Relaxed structures from a DFT study of OH adsorbed on bare Cu(100)

They can include metastable forms and reference structures, such as a clean host or a free molecule. Learned potentials proposed many of the starting structures, and made any amorphous part.

A slab (Cu64HO), relaxed in r2SCAN+rVV10 with the first 32 atoms held:
66
Lattice="10.07 0 0 0 10.07 0 0 0 22" pbc="T T F"
Cu 1.259 1.259 5
Cu 3.776 1.259 5
Cu 6.294 1.259 5
Cu 8.811 1.259 5
Cu 1.259 3.776 5
Cu 3.776 3.776 5
Cu 6.294 3.776 5
Cu 8.811 3.776 5
Cu 1.259 6.294 5
Cu 3.776 6.294 5
Cu 6.294 6.294 5
Cu 8.811 6.294 5
Cu 1.259 8.811 5
Cu 3.776 8.811 5
Cu 6.294 8.811 5
Cu 8.811 8.811 5
Cu 0 0 6.78
Cu 2.518 0 6.78
Cu 5.035 0 6.78
Cu 7.553 0 6.78
Cu 0 2.518 6.78
Cu 2.518 2.518 6.78
Cu 5.035 2.518 6.78
Cu 7.553 2.518 6.78
Cu 0 5.035 6.78
Cu 2.518 5.035 6.78
Cu 5.035 5.035 6.78
Cu 7.553 5.035 6.78
Cu 0 7.553 6.78
Cu 2.518 7.553 6.78
Cu 5.035 7.553 6.78
Cu 7.553 7.553 6.78
Cu 1.254 1.26 8.569
Cu 3.776 1.267 8.571
Cu 6.299 1.26 8.569
Cu 8.812 1.255 8.572
Cu 1.277 3.789 8.592
Cu 3.776 3.787 8.588
Cu 6.276 3.789 8.592
Cu 8.812 3.771 8.562
Cu 1.276 6.279 8.592
Cu 3.776 6.277 8.595
Cu 6.277 6.279 8.592
Cu 8.812 6.302 8.56
Cu 1.252 8.813 8.565
Cu 3.776 8.811 8.563
Cu 6.301 8.813 8.565
Cu 8.812 8.811 8.577
Cu 0.002 -0.001 10.312
Cu 2.519 0 10.306
Cu 5.034 0 10.306
Cu 7.551 -0.001 10.312
Cu 2.501 2.477 10.304
Cu 5.052 2.477 10.304
Cu 7.559 2.518 10.306
Cu 10.064 2.518 10.306
Cu 7.578 5.036 10.301
Cu 10.045 5.036 10.301
Cu 0 7.548 10.309
Cu 7.553 7.548 10.309
Cu 2.509 7.594 10.296
Cu 5.044 7.594 10.296
Cu 2.444 5.059 10.425
Cu 5.109 5.059 10.425
O 3.777 4.729 11.798
H 3.777 5.353 12.533

A slab (Cu64HO), relaxed in r2SCAN+rVV10 with the first 32 atoms held:
66
Lattice="10.07 0 0 0 10.07 0 0 0 22" pbc="T T F"
Cu 1.259 1.259 5
Cu 3.776 1.259 5
Cu 6.294 1.259 5
Cu 8.811 1.259 5
Cu 1.259 3.776 5
Cu 3.776 3.776 5
Cu 6.294 3.776 5
Cu 8.811 3.776 5
Cu 1.259 6.294 5
Cu 3.776 6.294 5
Cu 6.294 6.294 5
Cu 8.811 6.294 5
Cu 1.259 8.811 5
Cu 3.776 8.811 5
Cu 6.294 8.811 5
Cu 8.811 8.811 5
Cu 0 0 6.78
Cu 2.518 0 6.78
Cu 5.035 0 6.78
Cu 7.553 0 6.78
Cu 0 2.518 6.78
Cu 2.518 2.518 6.78
Cu 5.035 2.518 6.78
Cu 7.553 2.518 6.78
Cu 0 5.035 6.78
Cu 2.518 5.035 6.78
Cu 5.035 5.035 6.78
Cu 7.553 5.035 6.78
Cu 0 7.553 6.78
Cu 2.518 7.553 6.78
Cu 5.035 7.553 6.78
Cu 7.553 7.553 6.78
Cu 1.253 1.259 8.561
Cu 3.784 1.259 8.56
Cu 6.293 1.259 8.577
Cu 8.808 1.259 8.572
Cu 1.271 3.795 8.592
Cu 3.762 3.793 8.593
Cu 6.295 3.769 8.565
Cu 8.812 3.772 8.57
Cu 1.269 6.294 8.586
Cu 3.76 6.294 8.595
Cu 6.293 6.294 8.563
Cu 8.82 6.294 8.572
Cu 1.271 8.794 8.592
Cu 3.762 8.795 8.592
Cu 6.295 8.819 8.565
Cu 8.812 8.817 8.57
Cu 0.001 0.007 10.306
Cu 2.519 0.026 10.301
Cu 5.03 0.001 10.31
Cu 0.001 2.511 10.306
Cu 2.519 2.492 10.301
Cu 5.03 2.518 10.309
Cu 7.552 2.519 10.313
Cu 5.076 5.027 10.297
Cu 7.552 5.037 10.306
Cu 10.03 5.018 10.306
Cu 5.076 7.561 10.296
Cu 7.552 7.551 10.306
Cu 10.03 7.57 10.305
Cu 7.552 10.069 10.313
Cu 2.543 4.961 10.424
Cu 2.542 7.626 10.423
O 2.183 6.294 11.79
H 2.785 6.293 12.543

A slab (Cu64HO), relaxed in rev-vdW-DF2 with the first 32 atoms held:
66
Lattice="10.204 0 0 0 10.204 0 0 0 22.2926" pbc="T T F"
Cu 1.276 1.276 5.067
Cu 3.826 1.276 5.067
Cu 6.378 1.276 5.067
Cu 8.928 1.276 5.067
Cu 1.276 3.826 5.067
Cu 3.826 3.826 5.067
Cu 6.378 3.826 5.067
Cu 8.928 3.826 5.067
Cu 1.276 6.378 5.067
Cu 3.826 6.378 5.067
Cu 6.378 6.378 5.067
Cu 8.928 6.378 5.067
Cu 1.276 8.928 5.067
Cu 3.826 8.928 5.067
Cu 6.378 8.928 5.067
Cu 8.928 8.928 5.067
Cu 0 0 6.87
Cu 2.551 0 6.87
Cu 5.102 0 6.87
Cu 7.653 0 6.87
Cu 0 2.551 6.87
Cu 2.551 2.551 6.87
Cu 5.102 2.551 6.87
Cu 7.653 2.551 6.87
Cu 0 5.102 6.87
Cu 2.551 5.102 6.87
Cu 5.102 5.102 6.87
Cu 7.653 5.102 6.87
Cu 0 7.653 6.87
Cu 2.551 7.653 6.87
Cu 5.102 7.653 6.87
Cu 7.653 7.653 6.87
Cu 6.378 6.377 8.636
Cu 1.276 1.276 8.691
Cu 3.819 1.276 8.675
Cu 6.378 1.276 8.674
Cu 8.936 1.276 8.675
Cu 1.276 3.82 8.675
Cu 3.839 3.839 8.703
Cu 6.378 3.842 8.698
Cu 8.917 3.839 8.702
Cu 1.277 6.378 8.674
Cu 3.843 6.378 8.698
Cu 8.913 6.378 8.698
Cu 1.276 8.936 8.675
Cu 3.839 8.917 8.703
Cu 6.378 8.913 8.698
Cu 8.917 8.918 8.703
Cu 5.1 0.017 10.441
Cu 7.655 0.017 10.441
Cu 5.1 2.535 10.441
Cu 7.656 2.535 10.441
Cu 0.018 5.101 10.441
Cu 2.536 5.101 10.441
Cu 0.017 7.656 10.441
Cu 2.535 7.656 10.441
Cu 0 0 10.451
Cu 2.552 0.001 10.451
Cu 0 2.552 10.45
Cu 2.552 2.553 10.451
Cu 5.065 5.065 10.498
Cu 7.691 5.065 10.497
Cu 5.065 7.691 10.499
Cu 7.691 7.691 10.498
O 6.379 6.378 11.611
H 6.379 6.378 12.589

A slab (Cu64HO), relaxed in vdW-DF2 with the first 32 atoms held:
66
Lattice="10.6168 0 0 0 10.6168 0 0 0 23.1946" pbc="T T F"
Cu 1.327 1.327 5.271
Cu 3.981 1.327 5.271
Cu 6.636 1.327 5.271
Cu 9.289 1.327 5.271
Cu 1.327 3.981 5.271
Cu 3.981 3.981 5.271
Cu 6.636 3.981 5.271
Cu 9.289 3.981 5.271
Cu 1.327 6.636 5.271
Cu 3.981 6.636 5.271
Cu 6.636 6.636 5.271
Cu 9.289 6.636 5.271
Cu 1.327 9.289 5.271
Cu 3.981 9.289 5.271
Cu 6.636 9.289 5.271
Cu 9.289 9.289 5.271
Cu 0 0 7.148
Cu 2.655 0 7.148
Cu 5.308 0 7.148
Cu 7.963 0 7.148
Cu 0 2.655 7.148
Cu 2.655 2.655 7.148
Cu 5.308 2.655 7.148
Cu 7.963 2.655 7.148
Cu 0 5.308 7.148
Cu 2.655 5.308 7.148
Cu 5.308 5.308 7.148
Cu 7.963 5.308 7.148
Cu 0 7.963 7.148
Cu 2.655 7.963 7.148
Cu 5.308 7.963 7.148
Cu 7.963 7.963 7.148
Cu 1.328 1.328 9.039
Cu 3.972 1.328 9.021
Cu 6.636 1.327 9.021
Cu 9.3 1.328 9.021
Cu 1.328 3.973 9.021
Cu 1.328 6.636 9.021
Cu 6.636 6.635 8.963
Cu 1.328 9.3 9.021
Cu 3.996 3.996 9.055
Cu 6.636 4.003 9.055
Cu 9.277 3.996 9.055
Cu 4.004 6.636 9.055
Cu 9.268 6.636 9.055
Cu 3.996 9.277 9.056
Cu 6.636 9.268 9.055
Cu 9.276 9.277 9.055
Cu 0.002 0.002 10.862
Cu 2.653 0.003 10.863
Cu 5.304 0.021 10.853
Cu 7.967 0.022 10.853
Cu 5.304 2.633 10.853
Cu 7.968 2.634 10.853
Cu 0.002 2.653 10.861
Cu 2.653 2.654 10.862
Cu 5.25 5.25 10.918
Cu 8.023 5.25 10.917
Cu 0.022 5.305 10.853
Cu 2.634 5.305 10.853
Cu 0.022 7.968 10.853
Cu 2.634 7.968 10.853
Cu 5.25 8.023 10.919
Cu 8.023 8.023 10.918
O 6.637 6.636 12.023
H 6.637 6.636 12.999

A slab (Cu64HO), relaxed in RPBE with the first 32 atoms held:
66
Lattice="10.3882 0 0 0 10.3882 0 0 0 22.6952" pbc="T T F"
Cu 1.299 1.299 5.158
Cu 3.895 1.299 5.158
Cu 6.493 1.299 5.158
Cu 9.089 1.299 5.158
Cu 1.299 3.895 5.158
Cu 3.895 3.895 5.158
Cu 6.493 3.895 5.158
Cu 9.089 3.895 5.158
Cu 1.299 6.493 5.158
Cu 3.895 6.493 5.158
Cu 6.493 6.493 5.158
Cu 9.089 6.493 5.158
Cu 1.299 9.089 5.158
Cu 3.895 9.089 5.158
Cu 6.493 9.089 5.158
Cu 9.089 9.089 5.158
Cu 0 0 6.994
Cu 2.598 0 6.994
Cu 5.194 0 6.994
Cu 7.792 0 6.994
Cu 0 2.598 6.994
Cu 2.598 2.598 6.994
Cu 5.194 2.598 6.994
Cu 7.792 2.598 6.994
Cu 0 5.194 6.994
Cu 2.598 5.194 6.994
Cu 5.194 5.194 6.994
Cu 7.792 5.194 6.994
Cu 0 7.792 6.994
Cu 2.598 7.792 6.994
Cu 5.194 7.792 6.994
Cu 7.792 7.792 6.994
Cu 1.299 1.299 8.846
Cu 3.888 1.299 8.83
Cu 6.493 1.299 8.828
Cu 9.098 1.299 8.83
Cu 1.299 3.888 8.83
Cu 1.3 6.493 8.828
Cu 6.494 6.493 8.789
Cu 1.299 9.098 8.83
Cu 3.91 3.91 8.86
Cu 6.493 3.914 8.855
Cu 9.077 3.91 8.859
Cu 3.915 6.493 8.855
Cu 9.072 6.493 8.855
Cu 3.91 9.077 8.86
Cu 6.493 9.072 8.855
Cu 9.076 9.077 8.86
Cu 0 0 10.627
Cu 2.598 0.001 10.627
Cu 5.192 0.018 10.615
Cu 7.793 0.018 10.615
Cu -0.001 2.598 10.626
Cu 2.598 2.599 10.627
Cu 5.192 2.58 10.615
Cu 7.794 2.58 10.615
Cu 0.019 5.193 10.615
Cu 2.581 5.193 10.615
Cu 0.018 7.794 10.615
Cu 2.58 7.794 10.615
Cu 5.158 5.158 10.681
Cu 7.828 5.158 10.68
Cu 5.158 7.828 10.682
Cu 7.828 7.828 10.681
O 6.494 6.493 11.845
H 6.494 6.493 12.82
